Relaxed structures from a DFT study of these cases:
- dicarbonyl(cyclopentadienyl)cobalt adsorbed on a full inhibitor layer of bis(dimethylamino)dimethylsilane (bound by SiMe2(NMe2)2 → SiC6H17N2* + ½ H2; 1.9 per nm²) on bare Ru(0001)
- the reaction CoCp(CO)2 → Co(C5H5)(CO)* + CO* (CoCp(CO)2 = dicarbonyl(cyclopentadienyl)cobalt) at a full inhibitor layer of bis(dimethylamino)dimethylsilane (bound by SiMe2(NMe2)2 → SiC6H17N2* + ½ H2; 1.9 per nm²) on bare Ru(0001)
- the reaction CoCp(CO)2 → CoCp(CO)2* (between the inhibitors; CoCp(CO)2 = dicarbonyl(cyclopentadienyl)cobalt) at a full inhibitor layer of bis(dimethylamino)dimethylsilane (bound by SiMe2(NMe2)2 → SiC6H17N2* + ½ H2; 1.9 per nm²) on bare Ru(0001)
- the reaction CoCp(CO)2 → C7H4CoO2* + H* (by C-H scission; CoCp(CO)2 = dicarbonyl(cyclopentadienyl)cobalt) at a full inhibitor layer of bis(dimethylamino)dimethylsilane (bound by SiMe2(NMe2)2 → SiC6H17N2* + ½ H2; 1.9 per nm²) on bare Ru(0001)
- the reaction [C6H17N2Si]* + CoCp(CO)2 → [C6H17N2Si]Co(C5H5)(CO)* + CO (CoCp(CO)2 = dicarbonyl(cyclopentadienyl)cobalt) at a full inhibitor layer of bis(dimethylamino)dimethylsilane (bound by SiMe2(NMe2)2 → SiC6H17N2* + ½ H2; 1.9 per nm²) on bare Ru(0001)
- dicarbonyl(cyclopentadienyl)cobalt adsorbed on a full inhibitor layer of bis(dimethylamino)dimethylsilane (bound by SiMe2(NMe2)2 → SiC6H17N2* + ½ H2; 1.9 per nm²), less one molecule per cell, on bare Ru(0001)
- the reaction CoCp(CO)2 → Co(C5H5)(CO)* + CO* (CoCp(CO)2 = dicarbonyl(cyclopentadienyl)cobalt) at a full inhibitor layer of bis(dimethylamino)dimethylsilane (bound by SiMe2(NMe2)2 → SiC6H17N2* + ½ H2; 1.9 per nm²), less one molecule per cell, on bare Ru(0001)

They can include metastable forms and reference structures, such as a clean host or a free molecule. Learned potentials proposed many of the starting structures, and made any amorphous part.

A slab (C25CoH56N6O2Ru100Si3), relaxed in r2SCAN+rVV10 with the first 50 atoms held:
193
Lattice="13.485 0 0 -6.7425 11.6784 0 0 0 27.5" pbc="T T F"
Ru 0 1.557 6
Ru 2.697 1.557 6
Ru 5.394 1.557 6
Ru 8.091 1.557 6
Ru 10.788 1.557 6
Ru -1.349 3.893 6
Ru 1.348 3.893 6
Ru 4.045 3.893 6
Ru 6.742 3.893 6
Ru 9.439 3.893 6
Ru -2.697 6.229 6
Ru 0 6.229 6
Ru 2.697 6.229 6
Ru 5.394 6.229 6
Ru 8.091 6.229 6
Ru -4.046 8.564 6
Ru -1.349 8.564 6
Ru 1.348 8.564 6
Ru 4.045 8.564 6
Ru 6.742 8.564 6
Ru -5.394 10.9 6
Ru -2.697 10.9 6
Ru 0 10.9 6
Ru 2.697 10.9 6
Ru 5.394 10.9 6
Ru 1.348 0.779 8.126
Ru 4.045 0.779 8.126
Ru 6.742 0.779 8.126
Ru 9.439 0.779 8.126
Ru 12.136 0.779 8.126
Ru 0 3.114 8.126
Ru 2.697 3.114 8.126
Ru 5.394 3.114 8.126
Ru 8.091 3.114 8.126
Ru 10.788 3.114 8.126
Ru -1.349 5.45 8.126
Ru 1.348 5.45 8.126
Ru 4.045 5.45 8.126
Ru 6.742 5.45 8.126
Ru 9.439 5.45 8.126
Ru -2.697 7.786 8.126
Ru 0 7.786 8.126
Ru 2.697 7.786 8.126
Ru 5.394 7.786 8.126
Ru 8.091 7.786 8.126
Ru -4.046 10.121 8.126
Ru -1.349 10.121 8.126
Ru 1.348 10.121 8.126
Ru 4.045 10.121 8.126
Ru 6.742 10.121 8.126
Ru 8.084 1.555 10.241
Ru 10.792 1.57 10.223
Ru 4.064 3.879 10.235
Ru 6.743 3.889 10.25
Ru -2.703 6.238 10.229
Ru 0.015 6.226 10.218
Ru -4.059 8.562 10.243
Ru 4.034 8.563 10.245
Ru 6.741 8.566 10.233
Ru 2.69 10.908 10.243
Ru 5.393 10.913 10.23
Ru 0.006 1.569 10.259
Ru 2.69 1.558 10.26
Ru 5.404 1.559 10.251
Ru -1.336 3.87 10.253
Ru 1.352 3.875 10.276
Ru 9.446 3.882 10.254
Ru 2.691 6.231 10.251
Ru 5.395 6.228 10.257
Ru 8.077 6.245 10.265
Ru -1.337 8.553 10.251
Ru 1.346 8.575 10.264
Ru -5.392 10.907 10.256
Ru -2.683 10.905 10.251
Ru 0.01 10.897 10.264
Ru -1.358 5.447 12.243
Ru 4.065 0.757 12.281
Ru 6.715 0.813 12.291
Ru 9.479 0.83 12.261
Ru 12.083 0.759 12.281
Ru 2.743 3.1 12.315
Ru 8.072 3.091 12.307
Ru 4.04 5.416 12.297
Ru 6.756 5.43 12.282
Ru 9.412 5.416 12.276
Ru 1.338 5.471 12.273
Ru -2.686 7.757 12.31
Ru 0.001 7.827 12.331
Ru 2.68 7.775 12.289
Ru 5.313 7.76 12.333
Ru -4.031 10.126 12.308
Ru -1.326 10.095 12.32
Ru 6.709 10.127 12.318
Ru 4.055 10.162 12.258
Ru 5.4 3.125 12.406
Ru 10.79 3.184 12.356
Ru 1.416 10.184 12.366
Ru 1.401 0.697 12.476
Ru 0.021 3.176 12.475
Ru 8.036 7.698 12.494
H -0.018 1.51 13.267
C -4.101 8.238 13.891
C 6.568 8.451 13.876
C -2.571 4.596 14.039
C 4.349 3.958 14.09
H -1.859 5.507 14.073
H 4.079 5.092 14.154
C -0.478 8.658 14.239
H -1.02 9.664 14.277
H 3.372 3.456 14.353
H 9.971 5.066 14.403
H 2.738 7.27 14.45
Co -5.432 9.43 14.398
C -5.261 11.499 14.377
H 8.363 3.517 14.484
O -3.163 7.718 14.513
O 5.575 8.021 14.506
H 0.091 5.757 14.647
H 3.725 9.752 14.61
H 8.114 0.815 14.664
H 1.66 4.92 14.655
H -1.201 7.988 14.696
N 1.702 10.415 14.653
H 3.487 11.517 14.651
N -0.002 3.628 14.832
H -3.119 10.96 14.779
H 11.497 1.325 14.861
H 6.041 11.297 14.899
H -0.085 11.531 14.942
H 4.088 1.471 15.035
C 3.116 10.565 15.029
C 0.646 4.924 15.086
C -4.154 10.88 15.078
C 7.065 11.054 15.143
H 1.78 2.566 15.245
H 8.028 6.191 15.152
C 0.983 11.597 15.163
Si 0.979 8.903 15.315
Si -1.731 3.662 15.404
C 2.364 7.667 15.411
C 7.965 3.502 15.534
H 0.316 1.661 15.56
C 0.762 2.645 15.628
C 11.239 1.916 15.742
H 7.584 2.5 15.717
Si 5.285 4.014 15.75
N 6.943 4.478 15.762
H 10.156 1.864 15.863
H 3.239 8.076 15.916
C 7.459 5.812 16.01
H -2.254 6.415 16.032
H 2.035 6.802 15.985
C 4.362 1.387 16.09
H 3.247 10.557 16.123
H 4.855 0.416 16.223
H 8.827 3.693 16.189
H 0.745 5.103 16.166
H 6.651 6.518 16.188
C -4.619 10.09 16.181
C 7.458 10.207 16.227
H 7.859 0.024 16.25
H 4.446 6.276 16.409
H -1.53 9.567 16.442
N 5.253 2.451 16.467
H 11.709 1.465 16.617
H 3.437 1.358 16.689
H 0.802 2.956 16.682
C 4.404 5.269 16.823
H -4 9.502 16.844
N -1.856 4.532 16.892
H 3.35 4.993 16.924
H 8.128 5.806 16.883
H 6.795 9.726 16.93
C -1.949 5.977 16.979
N 0.451 9.093 16.953
H -0.995 6.437 17.283
C -0.875 9.546 17.313
H -2.703 6.263 17.726
C 5.791 2.29 17.801
H 4.842 5.294 17.825
H 2.299 8.619 17.841
H -0.861 10.553 17.758
H 6.352 1.348 17.882
H 6.475 3.107 18.038
H -1.512 2.866 18.137
H -1.327 8.87 18.054
C 1.316 9.002 18.111
C -1.583 3.95 18.192
H 5.003 2.267 18.57
H -0.641 4.33 18.616
H 1.453 9.981 18.595
H -2.381 4.202 18.902
H 0.888 8.326 18.864

A slab (C18H51N6Ru100Si3), relaxed in r2SCAN+rVV10 with the first 50 atoms held:
178
Lattice="13.485 0 0 -6.7425 11.6784 0 0 0 25" pbc="T T F"
Ru 0 1.557 6
Ru 2.697 1.557 6
Ru 5.394 1.557 6
Ru 8.091 1.557 6
Ru 10.788 1.557 6
Ru -1.349 3.893 6
Ru 1.348 3.893 6
Ru 4.045 3.893 6
Ru 6.742 3.893 6
Ru 9.439 3.893 6
Ru -2.697 6.229 6
Ru 0 6.229 6
Ru 2.697 6.229 6
Ru 5.394 6.229 6
Ru 8.091 6.229 6
Ru -4.046 8.564 6
Ru -1.349 8.564 6
Ru 1.348 8.564 6
Ru 4.045 8.564 6
Ru 6.742 8.564 6
Ru -5.394 10.9 6
Ru -2.697 10.9 6
Ru 0 10.9 6
Ru 2.697 10.9 6
Ru 5.394 10.9 6
Ru 1.348 0.779 8.126
Ru 4.045 0.779 8.126
Ru 6.742 0.779 8.126
Ru 9.439 0.779 8.126
Ru 12.136 0.779 8.126
Ru 0 3.114 8.126
Ru 2.697 3.114 8.126
Ru 5.394 3.114 8.126
Ru 8.091 3.114 8.126
Ru 10.788 3.114 8.126
Ru -1.349 5.45 8.126
Ru 1.348 5.45 8.126
Ru 4.045 5.45 8.126
Ru 6.742 5.45 8.126
Ru 9.439 5.45 8.126
Ru -2.697 7.786 8.126
Ru 0 7.786 8.126
Ru 2.697 7.786 8.126
Ru 5.394 7.786 8.126
Ru 8.091 7.786 8.126
Ru -4.046 10.121 8.126
Ru -1.349 10.121 8.126
Ru 1.348 10.121 8.126
Ru 4.045 10.121 8.126
Ru 6.742 10.121 8.126
Ru 5.402 1.564 10.247
Ru 8.091 1.557 10.249
Ru 10.787 1.553 10.226
Ru -1.342 3.876 10.248
Ru 4.063 3.884 10.223
Ru 9.441 3.886 10.249
Ru -2.701 6.243 10.249
Ru 0.013 6.232 10.242
Ru -1.338 8.56 10.223
Ru 4.044 8.567 10.245
Ru -2.701 10.907 10.245
Ru -0.007 1.561 10.255
Ru 2.695 1.561 10.254
Ru 1.342 3.884 10.271
Ru 6.739 3.898 10.251
Ru 2.7 6.231 10.262
Ru 5.398 6.229 10.262
Ru 8.087 6.235 10.253
Ru -4.045 8.566 10.258
Ru 1.353 8.569 10.262
Ru 6.744 8.566 10.255
Ru -5.395 10.901 10.258
Ru 0.007 10.899 10.264
Ru 2.692 10.901 10.259
Ru 5.394 10.901 10.261
Ru 4.037 0.749 12.294
Ru 1.349 0.757 12.296
Ru 6.727 0.812 12.289
Ru 9.454 0.81 12.282
Ru 12.126 0.762 12.287
Ru 2.725 3.11 12.307
Ru 8.066 3.1 12.311
Ru 10.781 3.161 12.326
Ru -1.361 5.444 12.274
Ru 9.427 5.446 12.3
Ru 1.338 5.491 12.284
Ru 4.049 5.454 12.33
Ru 6.764 5.492 12.299
Ru -2.7 7.813 12.311
Ru 2.714 7.764 12.294
Ru 5.395 7.803 12.3
Ru 8.079 7.802 12.308
Ru -4.078 10.144 12.299
Ru -1.363 10.115 12.304
Ru 4.074 10.133 12.298
Ru 6.752 10.117 12.307
Ru 0.004 3.095 12.413
Ru 5.402 3.115 12.387
Ru 0 7.802 12.351
Ru 1.377 10.134 12.382
C 4.209 3.83 14.008
C -2.585 4.488 14.026
H -1.798 5.329 14.134
C -1.022 8.638 14.064
H 3.186 3.331 14.197
H 3.983 4.962 14.175
H -1.425 9.73 14.161
H 9.972 4.973 14.414
H 8.07 3.521 14.493
H -1.878 8.043 14.456
H 8.303 0.59 14.645
H 3.811 1.188 14.666
N -0.104 3.18 14.736
N 1.403 10.172 14.711
H 3.419 10.786 14.668
H 11.242 0.945 14.786
H 1.648 4.367 14.848
H 0.144 5.279 14.834
H 7.21 5.953 14.81
H 6.649 0.001 14.859
H 3.2 9.045 14.878
H 0.058 1.079 15.009
H 1.588 1.95 14.986
H 2.007 6.992 15.017
C 0.948 11.507 15.144
C 0.619 4.373 15.214
C 2.805 10.021 15.158
C 0.553 1.996 15.33
Si -1.842 3.338 15.283
Si 0.322 8.843 15.333
C 10.986 1.631 15.6
C 7.761 3.426 15.573
H -2.096 11.642 15.622
C 4.157 0.942 15.679
H 9.897 1.676 15.657
Si 5.004 3.605 15.715
H 7.565 2.372 15.757
C 6.866 5.641 15.816
C 1.441 7.44 15.839
N 6.609 4.217 15.882
H -2.436 6.06 16.049
H 5.966 6.215 16.042
N 5.07 1.945 16.173
H 8.627 3.753 16.166
H -2.451 9.282 16.161
H 2.902 10.161 16.245
H 1.041 11.629 16.232
H 3.265 0.822 16.318
H 0.639 4.412 16.311
H 0.829 6.667 16.305
H 0.553 2.052 16.429
H 11.355 1.205 16.536
H 7.651 5.927 16.529
H 3.733 5.607 16.59
H 2.148 7.781 16.6
N -1.921 4.161 16.812
N -0.442 9.381 16.799
C 3.943 4.586 16.916
H 2.979 4.083 17.035
C -2.081 5.592 16.967
C -1.864 9.328 17.078
H -1.138 6.085 17.257
H 6.028 0.663 17.53
C 5.528 1.639 17.517
H -2.182 10.223 17.628
H -2.124 8.456 17.697
H -2.813 5.811 17.755
H 1.392 9.594 17.815
H 6.239 2.393 17.862
H 4.416 4.635 17.901
H -1.378 2.482 17.967
C 0.328 9.474 18.024
C -1.484 3.562 18.059
H 4.698 1.593 18.241
H -0.513 3.968 18.387
H 0.011 10.344 18.614
H 0.208 8.584 18.662
H 11.28 3.762 18.861

A slab (C19CoH39N4O2Ru100Si2), relaxed in r2SCAN+rVV10 with the first 50 atoms held:
167
Lattice="13.485 0 0 -6.7425 11.6784 0 0 0 25" pbc="T T F"
Ru 0 1.557 6
Ru 2.697 1.557 6
Ru 5.394 1.557 6
Ru 8.091 1.557 6
Ru 10.788 1.557 6
Ru -1.349 3.893 6
Ru 1.348 3.893 6
Ru 4.045 3.893 6
Ru 6.742 3.893 6
Ru 9.439 3.893 6
Ru -2.697 6.229 6
Ru 0 6.229 6
Ru 2.697 6.229 6
Ru 5.394 6.229 6
Ru 8.091 6.229 6
Ru -4.046 8.564 6
Ru -1.349 8.564 6
Ru 1.348 8.564 6
Ru 4.045 8.564 6
Ru 6.742 8.564 6
Ru -5.394 10.9 6
Ru -2.697 10.9 6
Ru 0 10.9 6
Ru 2.697 10.9 6
Ru 5.394 10.9 6
Ru 1.348 0.779 8.126
Ru 4.045 0.779 8.126
Ru 6.742 0.779 8.126
Ru 9.439 0.779 8.126
Ru 12.136 0.779 8.126
Ru 0 3.114 8.126
Ru 2.697 3.114 8.126
Ru 5.394 3.114 8.126
Ru 8.091 3.114 8.126
Ru 10.788 3.114 8.126
Ru -1.349 5.45 8.126
Ru 1.348 5.45 8.126
Ru 4.045 5.45 8.126
Ru 6.742 5.45 8.126
Ru 9.439 5.45 8.126
Ru -2.697 7.786 8.126
Ru 0 7.786 8.126
Ru 2.697 7.786 8.126
Ru 5.394 7.786 8.126
Ru 8.091 7.786 8.126
Ru -4.046 10.121 8.126
Ru -1.349 10.121 8.126
Ru 1.348 10.121 8.126
Ru 4.045 10.121 8.126
Ru 6.742 10.121 8.126
Ru 2.69 1.562 10.25
Ru 5.392 1.555 10.249
Ru 8.084 1.55 10.237
Ru 9.443 3.888 10.249
Ru 5.403 6.217 10.241
Ru 8.085 6.223 10.244
Ru -4.049 8.566 10.243
Ru -1.332 8.575 10.242
Ru 1.327 8.567 10.239
Ru 4.047 8.565 10.248
Ru 6.746 8.566 10.244
Ru -5.397 10.907 10.238
Ru 2.693 10.903 10.239
Ru 5.396 10.909 10.245
Ru -0.01 1.563 10.27
Ru 10.801 1.564 10.252
Ru -1.342 3.883 10.257
Ru 1.342 3.886 10.261
Ru 4.057 3.888 10.253
Ru 6.73 3.9 10.272
Ru -2.698 6.219 10.253
Ru 2.703 6.219 10.251
Ru -0.001 6.255 10.282
Ru -2.697 10.904 10.25
Ru -0.011 10.876 10.264
Ru 6.751 0.747 12.293
Ru 1.387 0.773 12.285
Ru 4.033 0.751 12.289
Ru 9.401 0.762 12.261
Ru 2.679 3.094 12.277
Ru 8.101 3.109 12.264
Ru 10.737 3.111 12.344
Ru -1.36 5.442 12.291
Ru 1.352 5.447 12.275
Ru 4.025 5.441 12.332
Ru 9.426 5.443 12.271
Ru -2.758 7.752 12.306
Ru 2.744 7.766 12.287
Ru 5.406 7.82 12.263
Ru 8.1 7.823 12.264
Ru -4.083 10.147 12.284
Ru 4.071 10.116 12.262
Ru 6.76 10.098 12.275
Ru 12.136 0.739 12.37
Ru 0.014 3.128 12.409
Ru 5.394 3.092 12.366
Ru 6.767 5.492 12.386
Ru -1.383 10.169 12.421
Ru 1.365 10.191 12.402
Ru 0.005 7.752 12.511
C -1.462 8.572 13.817
C 1.481 8.661 13.788
O -2.427 7.99 14.4
O 2.491 8.151 14.369
C 10.388 2.993 14.469
H -1.431 5.059 14.537
C 3.816 5.459 14.476
H 5.47 7.519 14.528
N 12.101 0.568 14.64
N 5.478 3.045 14.625
Co -0.004 9.433 14.649
H 4.323 1.284 14.705
H 6.651 1.316 14.701
H 9.522 2.381 14.745
H 7.574 2.814 14.7
N -0.205 3.311 14.736
N 6.714 5.773 14.664
H 7.218 7.826 14.712
H 4.246 10.446 14.689
H 9.996 0.231 14.75
H 0.722 0.287 14.771
H 3.399 2.772 14.828
H 2.936 4.891 14.783
H 0.299 5.365 14.825
H 3.643 6.473 14.83
H 6.507 10.496 14.821
H 10.231 3.986 14.897
H 8.777 6.134 14.884
C 6.392 7.175 15.022
C 4.32 2.292 15.142
C 6.675 2.34 15.091
C -0.54 4.712 15.084
C 4.187 11.465 15.102
H 1.414 2.025 15.186
Si 11.889 2.27 15.181
H 8.297 4.459 15.18
Si 5.324 4.752 15.173
C 6.542 11.539 15.165
H 1.754 3.75 15.3
C 8.004 5.491 15.325
C 1.011 2.982 15.5
H 7.978 0.08 15.764
H -1.475 11.568 15.831
C 0.654 10.891 16.026
H 6.252 7.285 16.108
C -0.766 10.793 16.06
H 4.349 2.208 16.239
H 6.722 2.3 16.19
H -0.75 4.823 16.159
H 4.173 11.385 16.199
H 6.559 11.543 16.264
H 7.946 5.704 16.401
H 2.227 9.354 16.38
C -1.1 9.464 16.436
C 1.183 9.623 16.379
H -2.098 9.062 16.487
H 0.819 2.976 16.581
C 0.103 8.734 16.624
H 0.185 7.687 16.875
C 11.843 2.204 17.067
C 5.382 4.691 17.057
H 10.894 1.771 17.391
H 4.488 4.195 17.442
H -0.843 1.626 17.534
H -1.604 3.212 17.487
H 6.252 4.176 17.471
H 5.374 5.704 17.467

A slab (C19CoH39N4O2Ru100Si2), relaxed in r2SCAN+rVV10 with the first 50 atoms held:
167
Lattice="13.485 0 0 -6.7425 11.6784 0 0 0 25" pbc="T T F"
Ru 0 1.557 6
Ru 2.697 1.557 6
Ru 5.394 1.557 6
Ru 8.091 1.557 6
Ru 10.788 1.557 6
Ru -1.349 3.893 6
Ru 1.348 3.893 6
Ru 4.045 3.893 6
Ru 6.742 3.893 6
Ru 9.439 3.893 6
Ru -2.697 6.229 6
Ru 0 6.229 6
Ru 2.697 6.229 6
Ru 5.394 6.229 6
Ru 8.091 6.229 6
Ru -4.046 8.564 6
Ru -1.349 8.564 6
Ru 1.348 8.564 6
Ru 4.045 8.564 6
Ru 6.742 8.564 6
Ru -5.394 10.9 6
Ru -2.697 10.9 6
Ru 0 10.9 6
Ru 2.697 10.9 6
Ru 5.394 10.9 6
Ru 1.348 0.779 8.126
Ru 4.045 0.779 8.126
Ru 6.742 0.779 8.126
Ru 9.439 0.779 8.126
Ru 12.136 0.779 8.126
Ru 0 3.114 8.126
Ru 2.697 3.114 8.126
Ru 5.394 3.114 8.126
Ru 8.091 3.114 8.126
Ru 10.788 3.114 8.126
Ru -1.349 5.45 8.126
Ru 1.348 5.45 8.126
Ru 4.045 5.45 8.126
Ru 6.742 5.45 8.126
Ru 9.439 5.45 8.126
Ru -2.697 7.786 8.126
Ru 0 7.786 8.126
Ru 2.697 7.786 8.126
Ru 5.394 7.786 8.126
Ru 8.091 7.786 8.126
Ru -4.046 10.121 8.126
Ru -1.349 10.121 8.126
Ru 1.348 10.121 8.126
Ru 4.045 10.121 8.126
Ru 6.742 10.121 8.126
Ru 5.392 1.555 10.245
Ru 8.089 1.557 10.231
Ru 9.447 3.892 10.249
Ru 5.401 6.221 10.246
Ru -1.357 8.564 10.222
Ru 4.046 8.566 10.225
Ru 6.749 8.566 10.245
Ru -2.703 10.916 10.227
Ru -0.002 10.893 10.235
Ru 2.711 10.896 10.235
Ru 5.4 10.901 10.247
Ru -0.009 1.56 10.274
Ru 2.688 1.562 10.251
Ru 10.802 1.566 10.253
Ru -1.339 3.881 10.262
Ru 1.347 3.888 10.258
Ru 4.058 3.889 10.258
Ru 6.732 3.898 10.267
Ru -2.698 6.227 10.251
Ru 0.003 6.242 10.264
Ru 2.696 6.226 10.258
Ru 8.086 6.225 10.254
Ru -4.046 8.561 10.252
Ru 1.345 8.556 10.259
Ru -5.399 10.904 10.251
Ru 9.409 0.777 12.249
Ru 1.381 0.758 12.29
Ru 4.023 0.76 12.282
Ru 6.752 0.766 12.257
Ru 2.693 3.087 12.277
Ru 8.105 3.111 12.26
Ru 4.036 5.426 12.341
Ru -1.372 5.463 12.297
Ru 1.338 5.475 12.312
Ru 9.448 5.475 12.282
Ru -2.728 7.776 12.33
Ru 2.708 7.761 12.347
Ru 5.37 7.806 12.273
Ru 8.112 7.81 12.277
Ru -4.053 10.128 12.302
Ru -1.398 10.133 12.339
Ru 4.042 10.077 12.267
Ru 6.755 10.085 12.287
Ru 1.378 10.168 12.32
Ru 12.124 0.722 12.369
Ru 0.014 3.11 12.406
Ru 5.407 3.058 12.378
Ru 10.745 3.125 12.351
Ru 6.758 5.472 12.383
Ru -0.033 7.769 12.533
C 1.4 7.238 13.861
C -0.139 9.521 13.902
Co -1.681 8.715 14.42
O 0.839 10.086 14.443
C 10.458 3.074 14.485
C 3.838 5.259 14.478
H 9.792 0.393 14.608
N 11.938 0.504 14.625
H 7.68 2.694 14.601
N 5.577 2.881 14.645
H 5.38 7.35 14.569
H 3.888 10.505 14.596
N -0.122 3.121 14.729
H 2.968 4.649 14.731
H -1.142 4.992 14.651
N 6.697 5.665 14.668
H 7.107 7.737 14.691
H 4.558 1.043 14.759
H 6.805 1.17 14.767
H 9.55 2.553 14.798
H 8.759 6.025 14.807
H 6.155 10.322 14.801
H 0.503 0.017 14.931
H 1.441 1.706 14.93
H 3.522 2.464 14.917
H 10.4 4.087 14.894
H 3.609 6.245 14.887
H 0.587 5.092 15
C 6.327 7.052 15.038
O 1.542 7.157 15.047
C 3.919 11.53 15.002
C 6.818 2.225 15.076
H -4.413 8.317 15.132
C 4.484 2.05 15.194
Si 11.89 2.211 15.186
H 8.293 4.374 15.204
C -0.316 4.518 15.193
Si 5.355 4.587 15.187
C 6.259 11.338 15.21
H 1.869 3.376 15.293
C 8.001 5.411 15.308
C 1.091 2.624 15.401
C -3.423 8.431 15.541
H -2.642 6.337 15.626
C -2.481 7.389 15.795
H -3.258 10.644 15.757
C -2.812 9.669 15.882
H 6.224 7.161 16.128
H 3.821 11.45 16.093
H 6.938 2.259 16.169
H 4.56 1.965 16.288
H -0.526 4.564 16.271
C -1.293 7.984 16.309
H 6.167 11.283 16.303
H 7.977 5.677 16.373
C -1.502 9.39 16.364
H 0.93 2.464 16.476
H -0.37 7.475 16.541
H -0.76 10.122 16.647
C 11.833 2.121 17.07
C 5.418 4.543 17.069
H 10.881 1.678 17.372
H -0.858 1.535 17.537
H -1.625 3.121 17.509
H 4.553 4.003 17.46
H 6.316 4.077 17.483
H 5.358 5.556 17.473
